Relaxed structures from a DFT study of Al on Ga's site at the threading screw (c-type) dislocation in GaN (P63mc)

They can include metastable forms and reference structures, such as a clean host or a free molecule. Learned potentials proposed many of the starting structures, and made any amorphous part.

The defect in the dipole's cell (AlGa335N336, charge -2), relaxed in r2SCAN:
672
Lattice="17.5781 -19.2567 2.5678 20.6375 19.2567 -2.5087 0 0 10.3674" pbc="T T T"
N 15.38 13.301 -1.39
N 16.965 10.537 -1.337
N 23.312 10.562 -1.302
N 24.894 13.328 -1.292
N 20.139 10.553 -1.242
N 18.546 13.313 -1.189
N 21.721 13.324 -1.161
N 23.289 16.093 -0.992
Ga 13.75 8.7 -0.916
Ga 26.522 8.728 -0.887
N 20.112 16.084 -0.95
Ga 15.346 11.456 -0.798
Ga 15.344 5.95 -0.656
Ga 24.923 5.985 -0.674
Ga 16.941 8.704 -0.681
Ga 23.33 8.727 -0.665
Ga 24.925 11.476 -0.732
Ga 20.135 8.718 -0.595
Ga 18.535 11.46 -0.617
Ga 21.731 11.47 -0.596
Ga 16.933 14.209 -0.573
Ga 18.541 5.964 -0.506
Ga 21.733 5.978 -0.508
Ga 20.126 14.213 -0.461
Ga 23.321 14.222 -0.51
N 4.246 3.241 -0.254
Ga 16.954 3.213 -0.323
Ga 20.143 3.225 -0.273
Ga 23.324 3.244 -0.338
Ga 18.511 16.956 -0.244
Ga 21.701 16.964 -0.227
Ga 12.198 0.462 0.024
Ga 15.385 0.467 -0.004
Ga 18.569 0.471 0.009
Ga 21.739 0.484 0.02
Ga 24.881 0.517 0
N 32.813 3.211 -0.005
N 7.491 3.231 0.052
N 9.262 0.384 0.232
Ga 2.631 2.288 0.229
Ga 5.826 2.286 0.349
Ga 23.384 -2.263 0.389
Ga 34.455 2.256 0.378
N 28.246 -3.172 0.489
Ga 13.826 -2.284 0.483
N 9.051 5.954 0.498
N 31.229 5.963 0.473
Ga 26.563 -2.236 0.623
Ga 31.255 2.24 0.64
N 29.578 3.208 0.644
N 10.62 8.707 0.695
N 29.656 8.729 0.735
Ga 24.981 -5.015 0.788
N 8.947 -3.147 0.775
N 10.736 3.218 0.8
Ga 32.87 5.013 0.845
N 7.429 -5.926 0.918
Ga 12.243 -5.024 0.908
Ga 10.633 -2.244 0.937
Ga 9.05 2.384 0.863
Ga 7.394 5.032 0.868
N 28.063 5.964 0.93
N 12.222 5.947 0.97
N 13.793 8.699 1.04
Ga 10.65 -7.772 1.14
Ga 26.569 -7.781 1.082
N 31.383 -3.171 1.097
Ga 8.986 7.781 1.148
N 26.485 8.731 1.068
Ga 28.15 -5 1.19
N 15.391 11.443 1.156
N 24.899 11.496 1.223
N 5.811 -3.165 1.314
N 26.493 3.173 1.345
Ga 29.711 5.016 1.312
N 15.373 5.922 1.301
N 24.903 5.955 1.281
N 16.964 8.689 1.273
N 23.313 8.721 1.289
N 18.553 11.464 1.336
Ga 29.74 -7.788 1.448
Ga 9.063 -4.985 1.362
N 13.804 3.138 1.439
Ga 10.582 5.025 1.387
N 18.552 5.935 1.449
N 21.73 5.948 1.446
N 20.138 8.707 1.358
N 21.725 11.48 1.357
N 16.976 14.223 1.381
N 23.308 14.252 1.445
Ga 7.478 -7.772 1.497
N 34.515 -3.172 1.513
Ga 29.74 -2.208 1.525
Ga 12.163 7.787 1.536
Ga 28.115 7.8 1.545
N 20.137 14.236 1.492
N 16.974 3.166 1.634
N 23.331 3.184 1.619
Ga 13.756 10.537 1.648
Ga 31.327 -5.029 1.674
N 7.162 -0.372 1.663
N 28.247 0.355 1.724
N 20.154 3.18 1.683
Ga 26.523 10.564 1.716
N 18.546 16.992 1.709
N 21.711 17.001 1.727
Ga 5.876 -5.031 1.784
N 4.162 -0.391 1.804
Ga 28.13 2.294 1.845
Ga 26.531 5.053 1.818
Ga 15.346 7.783 1.841
Ga 24.931 7.809 1.849
Ga 15.366 13.26 1.842
Ga 7.396 -2.254 1.888
N 1.021 -0.41 1.851
N 32.875 -0.384 1.858
N 36.065 -0.413 1.917
Ga 13.751 5.027 1.869
Ga 16.95 10.528 1.894
Ga 23.334 10.559 1.927
Ga 24.928 13.318 1.936
N 29.535 -0.289 2.047
N 12.251 0.285 1.981
N 15.415 0.394 1.952
N 18.59 0.418 1.965
N 21.775 0.425 1.978
N 24.977 0.414 1.963
Ga 18.544 7.791 1.999
Ga 21.738 7.805 2.003
Ga 20.14 10.547 1.989
Ga 18.542 13.287 2.04
Ga 32.892 -2.301 2.141
Ga 12.232 2.217 2.055
Ga 16.949 5.042 2.1
Ga 23.338 5.06 2.088
Ga 21.733 13.302 2.068
N 18.609 -16.024 2.247
Ga 4.247 -2.28 2.186
N 2.618 2.351 2.185
Ga 20.145 5.052 2.166
Ga 23.32 16.057 2.235
N 15.396 -16.033 2.301
N 17.019 -2.338 2.281
N 20.21 -2.326 2.266
N 23.414 -2.322 2.348
Ga 8.806 0.345 2.309
Ga 15.382 2.288 2.32
Ga 24.94 2.315 2.288
N 34.446 2.338 2.337
N 5.802 2.38 2.298
Ga 20.125 16.042 2.278
N 13.839 -2.364 2.435
Ga 18.564 2.3 2.401
Ga 21.752 2.309 2.401
N 17.001 -13.291 2.5
N 20.211 -13.284 2.508
N 18.615 -5.072 2.487
N 21.813 -5.063 2.537
N 13.79 -13.293 2.65
N 18.608 -10.549 2.605
N 17.012 -7.814 2.63
N 20.214 -7.807 2.618
N 15.42 -5.082 2.585
N 26.648 -2.34 2.602
Ga 2.599 0.461 2.587
Ga 5.717 0.474 2.582
N 31.236 2.418 2.628
N 23.424 -13.288 2.688
N 15.403 -10.554 2.682
N 21.815 -10.545 2.683
N 25.011 -5.049 2.744
Ga 17.006 -0.453 2.704
Ga 20.184 -0.445 2.707
Ga 23.373 -0.431 2.737
Ga 34.476 0.436 2.682
Ga 31.364 0.539 2.678
Ga 37.652 0.451 2.663
Ga 17.013 -16.976 2.798
N 13.813 -7.817 2.795
N 23.414 -7.799 2.757
Ga 13.846 -0.462 2.757
Ga 26.581 -0.426 2.759
N 8.959 2.27 2.817
N 7.422 5.062 2.822
N 32.848 5.077 2.801
N 12.2 -10.54 2.908
N 25.016 -10.548 2.916
N 12.233 -5.092 2.86
N 10.68 -2.423 2.897
N 26.603 -7.797 3.038
Ga 18.617 -3.201 2.981
Ga 21.805 -3.189 3.019
Ga 4.201 3.212 2.972
Ga 15.415 -14.232 3.121
Ga 18.606 -14.223 3.056
Ga 21.793 -14.22 3.144
N 10.61 -7.773 3.097
N 28.202 -5.063 3.149
Ga 15.445 -3.212 3.069
Ga 10.718 -0.535 3.108
N 9.032 7.771 3.106
Ga 17.015 -11.474 3.235
Ga 20.202 -11.466 3.238
Ga 17.029 -5.962 3.205
Ga 20.21 -5.952 3.184
Ga 25.005 -3.165 3.195
Ga 32.874 3.195 3.218
Ga 15.43 -8.722 3.341
Ga 18.614 -8.714 3.257
Ga 21.798 -8.707 3.324
Ga 23.393 -5.941 3.314
N 9.01 -4.994 3.323
Ga 7.376 3.18 3.266
N 10.628 4.977 3.348
N 29.63 5.034 3.272
Ga 13.827 -11.474 3.385
Ga 23.385 -11.467 3.401
N 29.786 -7.797 3.405
Ga 13.853 -5.975 3.384
Ga 12.303 -3.241 3.365
Ga 24.976 -8.71 3.539
N 7.433 -7.756 3.455
N 29.933 -2.491 3.466
N 12.206 7.756 3.494
N 28.067 7.796 3.501
Ga 12.239 -8.708 3.569
Ga 26.559 -5.95 3.61
N 31.417 -5.086 3.625
N 13.791 10.531 3.604
Ga 10.65 -11.472 3.679
Ga 10.655 -5.935 3.726
N 5.844 -4.981 3.742
Ga 28.194 -3.232 3.71
Ga 8.98 5.928 3.723
Ga 31.288 5.941 3.698
N 26.487 10.564 3.671
N 7.427 -2.173 3.847
N 27.953 2.245 3.803
N 13.798 4.988 3.827
N 26.461 5.04 3.774
N 15.377 7.766 3.797
N 24.895 7.802 3.804
N 16.965 10.538 3.847
N 15.374 13.306 3.797
Ga 9.063 -8.697 3.9
Ga 28.151 -8.712 3.871
Ga 29.628 3.208 3.881
Ga 10.574 8.702 3.923
N 20.138 10.553 3.942
N 23.312 10.562 3.881
N 24.894 13.328 3.892
Ga 29.752 -5.965 4.035
Ga 9.079 -3.166 3.979
N 12.246 2.177 4
Ga 10.569 3.141 3.995
N 23.304 5.04 4.04
N 18.553 7.782 3.952
N 21.725 7.796 3.956
Ga 29.702 8.717 3.962
N 18.545 13.313 3.994
N 21.721 13.324 4.023
Ga 7.478 -5.932 4.146
N 32.985 -2.273 4.091
N 4.253 -2.233 4.142
Ga 29.727 -0.708 4.116
N 16.968 5.013 4.054
N 20.139 5.028 4.119
N 24.871 2.282 4.239
Ga 12.155 5.933 4.197
Ga 28.107 5.971 4.159
N 20.114 16.083 4.234
N 23.29 16.093 4.192
N 15.386 2.247 4.273
Ga 13.75 8.701 4.268
Ga 26.522 8.728 4.297
Ga 31.389 -3.306 4.395
N 18.56 2.265 4.355
N 21.727 2.275 4.354
Ga 15.344 11.457 4.386
Ga 5.895 -3.176 4.539
N 2.643 0.501 4.539
N 5.847 0.535 4.515
Ga 15.344 5.951 4.527
Ga 24.923 5.985 4.51
Ga 16.94 8.705 4.503
Ga 23.33 8.727 4.519
Ga 24.925 11.476 4.452
N 31.307 0.397 4.632
N 34.492 0.478 4.636
N 37.671 0.49 4.617
Ga 26.506 3.251 4.573
Ga 20.135 8.718 4.588
Ga 18.535 11.461 4.567
Ga 21.731 11.47 4.588
Ga 16.934 14.21 4.61
Ga 34.52 -3.23 4.741
N 13.779 -0.511 4.713
N 16.98 -0.491 4.658
N 20.16 -0.483 4.661
N 23.316 -0.478 4.689
N 26.401 -0.48 4.719
Ga 13.745 3.199 4.662
Ga 18.541 5.965 4.678
Ga 21.733 5.979 4.676
Ga 20.126 14.213 4.723
Ga 23.321 14.222 4.674
N 17.006 -16.918 4.755
Ga 23.324 3.244 4.846
N 18.603 -3.227 4.936
Ga 7.505 -0.406 4.901
Ga 28.012 0.505 4.932
N 4.247 3.241 4.93
Ga 16.954 3.213 4.86
Ga 20.143 3.226 4.911
Ga 18.513 16.956 4.939
N 18.605 -14.175 5.011
N 15.396 -3.234 5.025
N 21.809 -3.222 4.976
Ga 4.256 -0.449 5.037
Ga 21.701 16.964 4.957
N 15.405 -14.183 5.076
N 21.801 -14.165 5.097
N 20.215 -5.964 5.139
Ga 1.054 -0.462 5.079
Ga 32.89 -0.511 5.075
Ga 36.082 -0.476 5.143
N 10.465 -0.408 5.089
N 17.007 -11.444 5.189
N 20.21 -11.438 5.192
N 18.612 -8.704 5.21
N 17.009 -5.969 5.159
N 25.021 -3.216 5.156
Ga 12.198 0.462 5.208
Ga 15.385 0.467 5.18
Ga 18.569 0.471 5.193
Ga 21.739 0.484 5.204
Ga 24.881 0.516 5.183
N 7.492 3.232 5.236
N 32.813 3.211 5.179
N 13.805 -11.444 5.34
N 15.406 -8.706 5.295
N 21.817 -8.703 5.278
N 13.798 -5.964 5.34
N 23.423 -5.962 5.271
N 12.168 -3.207 5.328
N 23.412 -11.447 5.355
N 9.262 0.384 5.416
Ga 2.631 2.288 5.412
Ga 15.414 -16.064 5.527
Ga 18.6 -16.051 5.475
N 12.2 -8.703 5.526
N 25.018 -8.714 5.496
Ga 17.009 -2.284 5.51
Ga 20.197 -2.278 5.494
Ga 5.827 2.287 5.533
N 10.608 -11.464 5.636
N 26.623 -5.955 5.569
Ga 23.386 -2.262 5.573
Ga 34.457 2.258 5.561
Ga 17.01 -13.305 5.728
Ga 20.194 -13.296 5.737
N 10.591 -5.936 5.685
Ga 18.613 -5.035 5.717
N 28.255 -3.169 5.672
Ga 13.826 -2.284 5.667
N 9.051 5.955 5.682
N 31.228 5.963 5.657
Ga 18.607 -10.546 5.835
N 28.2 -8.723 5.828
Ga 20.206 -7.787 5.848
Ga 15.427 -5.039 5.815
Ga 21.8 -5.028 5.766
Ga 26.568 -2.236 5.807
Ga 31.255 2.241 5.824
N 29.577 3.207 5.828
Ga 13.83 -13.305 5.876
Ga 23.378 -13.301 5.915
Ga 15.423 -10.549 5.912
Ga 21.794 -10.542 5.912
N 9.02 -8.7 5.857
Ga 17.019 -7.793 5.861
N 10.622 8.71 5.879
N 29.656 8.729 5.918
Ga 13.833 -7.793 6.025
Ga 23.392 -7.784 5.986
N 29.797 -5.949 5.994
Ga 24.982 -5.015 5.972
N 8.947 -3.147 5.959
Ga 9.05 2.385 6.046
N 10.736 3.218 5.984
Ga 32.87 5.013 6.029
Ga 24.98 -10.551 6.143
Ga 12.238 -10.548 6.135
N 7.429 -5.926 6.102
Ga 12.243 -5.024 6.092
Ga 10.633 -2.244 6.121
Ga 7.395 5.032 6.051
N 28.063 5.964 6.114
N 12.223 5.948 6.154
N 13.793 8.702 6.224
Ga 10.65 -7.772 6.324
Ga 26.57 -7.78 6.266
N 31.375 -3.165 6.325
Ga 8.987 7.782 6.332
N 26.485 8.731 6.252
N 15.388 11.452 6.339
Ga 28.154 -4.996 6.373
N 24.899 11.496 6.407
Ga 9.063 -4.985 6.546
N 5.811 -3.165 6.498
N 26.494 3.171 6.53
Ga 29.711 5.016 6.496
N 15.373 5.923 6.484
N 24.903 5.955 6.465
N 16.963 8.692 6.457
N 20.138 8.708 6.542
N 23.313 8.721 6.473
N 18.553 11.465 6.52
N 21.725 11.48 6.541
Ga 29.741 -7.784 6.631
N 13.804 3.138 6.623
Ga 10.583 5.026 6.571
N 18.552 5.936 6.633
N 21.73 5.948 6.63
N 16.979 14.224 6.563
N 23.308 14.252 6.628
Ga 7.478 -7.772 6.681
N 34.517 -3.171 6.699
Ga 29.736 -2.207 6.734
Ga 12.164 7.789 6.72
Ga 28.115 7.8 6.728
N 20.137 14.236 6.676
N 7.162 -0.372 6.847
N 16.974 3.167 6.817
N 23.331 3.183 6.803
Ga 13.757 10.54 6.832
Ga 31.326 -5.025 6.882
N 28.247 0.351 6.913
N 20.154 3.18 6.867
Ga 26.523 10.564 6.899
N 18.54 16.992 6.893
N 21.709 17.001 6.911
Ga 5.876 -5.031 6.967
N 1.022 -0.41 7.035
N 4.163 -0.391 6.988
N 32.877 -0.382 7.048
Ga 28.131 2.292 7.03
Ga 26.531 5.053 7.002
Ga 15.346 7.784 7.025
Ga 24.931 7.809 7.033
Ga 15.365 13.269 7.024
Ga 7.396 -2.254 7.072
N 36.066 -0.412 7.101
N 15.415 0.394 7.136
N 18.59 0.418 7.149
N 24.978 0.413 7.147
Ga 13.751 5.027 7.053
Ga 16.948 10.532 7.077
Ga 23.334 10.559 7.111
Ga 24.928 13.318 7.12
N 29.535 -0.296 7.244
N 12.251 0.285 7.165
N 21.776 0.425 7.161
Ga 12.232 2.218 7.239
Ga 18.543 7.793 7.183
Ga 21.738 7.805 7.187
Ga 20.139 10.547 7.173
Ga 18.542 13.288 7.224
Ga 32.897 -2.298 7.334
Ga 16.949 5.042 7.284
Ga 20.145 5.052 7.35
Ga 23.338 5.059 7.271
Ga 21.733 13.302 7.252
N 18.61 -16.023 7.431
Ga 4.247 -2.28 7.37
N 20.211 -2.326 7.45
N 2.618 2.351 7.368
Ga 23.319 16.057 7.419
N 15.397 -16.032 7.484
N 17.019 -2.338 7.465
N 23.417 -2.323 7.532
Ga 8.806 0.345 7.492
Ga 15.382 2.288 7.504
Ga 24.941 2.314 7.472
N 34.447 2.34 7.521
N 5.802 2.38 7.482
Ga 20.122 16.042 7.462
N 13.839 -2.364 7.619
Ga 18.564 2.3 7.584
Ga 21.752 2.309 7.584
N 17.001 -13.291 7.683
N 20.212 -13.284 7.692
N 18.615 -5.072 7.671
N 21.814 -5.062 7.721
N 13.79 -13.293 7.834
N 18.609 -10.549 7.789
N 17.012 -7.814 7.814
N 20.214 -7.807 7.801
N 15.42 -5.082 7.769
N 26.655 -2.341 7.787
Ga 2.6 0.461 7.77
Ga 5.717 0.474 7.766
Ga 37.653 0.452 7.847
N 31.236 2.418 7.811
N 23.425 -13.287 7.872
N 15.403 -10.554 7.866
N 21.816 -10.545 7.867
N 23.415 -7.799 7.941
N 25.013 -5.049 7.927
Ga 13.846 -0.462 7.941
Ga 17.006 -0.453 7.887
Ga 20.184 -0.445 7.891
Ga 23.374 -0.431 7.92
Ga 26.582 -0.427 7.943
Ga 34.478 0.439 7.865
Ga 31.361 0.539 7.863
Ga 17.014 -16.976 7.981
N 13.813 -7.817 7.978
N 12.233 -5.092 8.044
N 8.959 2.27 8.001
N 7.422 5.062 8.005
N 32.848 5.077 7.984
N 12.2 -10.54 8.092
N 25.016 -10.547 8.099
N 10.68 -2.423 8.081
Ga 18.606 -14.223 8.24
N 26.605 -7.795 8.222
Ga 18.618 -3.201 8.165
Ga 21.806 -3.189 8.203
Ga 4.201 3.212 8.156
Ga 15.415 -14.231 8.305
Ga 21.793 -14.22 8.327
N 10.61 -7.773 8.281
N 28.206 -5.06 8.331
Ga 15.445 -3.212 8.253
Ga 10.719 -0.535 8.292
N 9.032 7.771 8.29
Ga 17.015 -11.474 8.419
Ga 20.202 -11.466 8.422
Ga 18.615 -8.714 8.44
Ga 17.029 -5.962 8.389
Ga 20.211 -5.951 8.368
Ga 25.009 -3.165 8.379
Ga 7.376 3.18 8.449
Ga 32.874 3.194 8.402
Ga 15.43 -8.722 8.525
Ga 21.799 -8.706 8.507
Ga 23.394 -5.94 8.498
N 9.01 -4.994 8.507
Ga 12.303 -3.241 8.549
N 10.628 4.977 8.532
N 29.63 5.034 8.456
Ga 13.827 -11.474 8.569
Ga 23.386 -11.467 8.584
N 7.433 -7.756 8.638
N 29.791 -7.787 8.589
Ga 13.853 -5.975 8.568
Ga 24.977 -8.709 8.723
N 29.965 -2.506 8.687
N 12.206 7.756 8.678
N 28.067 7.796 8.685
Ga 12.239 -8.708 8.753
Ga 26.562 -5.947 8.793
N 31.419 -5.032 8.842
N 13.792 10.531 8.788
Ga 10.65 -11.472 8.863
Ga 10.655 -5.935 8.91
N 5.844 -4.981 8.926
Ga 28.207 -3.232 8.9
Ga 8.98 5.927 8.907
Ga 31.288 5.941 8.882
N 26.487 10.564 8.855
N 7.427 -2.173 9.031
N 27.953 2.244 8.986
N 13.798 4.988 9.01
N 26.461 5.04 8.957
N 15.378 7.766 8.98
N 24.895 7.802 8.988
Ga 9.063 -8.697 9.084
Ga 28.155 -8.707 9.054
Ga 29.627 3.209 9.065
N 18.553 7.781 9.136
N 21.725 7.796 9.14
Ga 10.573 8.701 9.106
Ga 29.703 8.717 9.145
Ga 29.759 -5.955 9.219
Ga 9.079 -3.166 9.163
N 12.246 2.177 9.183
Ga 10.569 3.141 9.179
N 16.968 5.013 9.238
N 23.305 5.04 9.224
Ga 7.478 -5.932 9.329
N 32.951 -2.299 9.283
N 4.252 -2.233 9.326
Ga 29.734 -0.713 9.316
N 20.14 5.028 9.303
Ga 28.107 5.971 9.343
N 24.871 2.282 9.422
Ga 12.155 5.933 9.381
N 15.386 2.247 9.457
N 18.56 2.265 9.538
N 21.727 2.275 9.538
Al 31.395 -3.288 9.579
Ga 5.894 -3.176 9.723
N 2.642 0.501 9.723
N 5.847 0.534 9.698
N 16.98 -0.491 9.842
N 20.16 -0.483 9.845
N 31.308 0.401 9.816
N 34.489 0.474 9.819
N 37.67 0.489 9.801
Ga 13.745 3.199 9.846
Ga 26.506 3.251 9.756
N 17.006 -16.918 9.938
Ga 34.512 -3.23 9.923
N 13.779 -0.511 9.896
N 23.315 -0.478 9.873
N 26.4 -0.481 9.902
N 18.603 -3.227 10.12
Ga 7.505 -0.406 10.085
Ga 28.012 0.505 10.113
N 18.605 -14.175 10.195
N 15.396 -3.234 10.209
N 21.808 -3.222 10.159
Ga 4.256 -0.45 10.221
N 15.405 -14.182 10.26
N 21.801 -14.165 10.281
N 17.009 -5.969 10.343
N 20.215 -5.964 10.323
N 25.018 -3.217 10.339
Ga 1.054 -0.462 10.263
Ga 32.887 -0.516 10.255
Ga 36.081 -0.477 10.327
N 10.465 -0.408 10.273
N 17.007 -11.443 10.372
N 20.21 -11.438 10.375
N 18.612 -8.704 10.393
N 13.805 -11.444 10.523
N 23.412 -11.447 10.539
N 15.406 -8.706 10.479
N 21.817 -8.703 10.461
N 13.798 -5.964 10.524
N 23.422 -5.962 10.454
N 12.168 -3.207 10.512
Ga 15.415 -16.063 10.711
Ga 18.6 -16.051 10.659
N 12.2 -8.703 10.709
N 25.018 -8.715 10.679
Ga 17.009 -2.284 10.694
Ga 20.197 -2.278 10.677
N 10.607 -11.464 10.82
N 26.621 -5.956 10.752
Ga 17.01 -13.305 10.912
Ga 20.194 -13.296 10.921
N 10.591 -5.936 10.869
Ga 18.612 -5.035 10.9
Ga 21.8 -5.028 10.95
Ga 18.607 -10.546 11.019
N 9.02 -8.7 11.04
N 28.2 -8.725 11.011
Ga 17.019 -7.793 11.044
Ga 20.206 -7.787 11.031
Ga 15.427 -5.039 10.999
Ga 13.83 -13.305 11.06
Ga 23.378 -13.302 11.098
Ga 15.423 -10.549 11.096
Ga 21.794 -10.542 11.096
Ga 13.833 -7.793 11.208
Ga 23.392 -7.784 11.169
N 29.791 -5.954 11.176
Ga 24.98 -10.552 11.327
Ga 12.238 -10.548 11.319
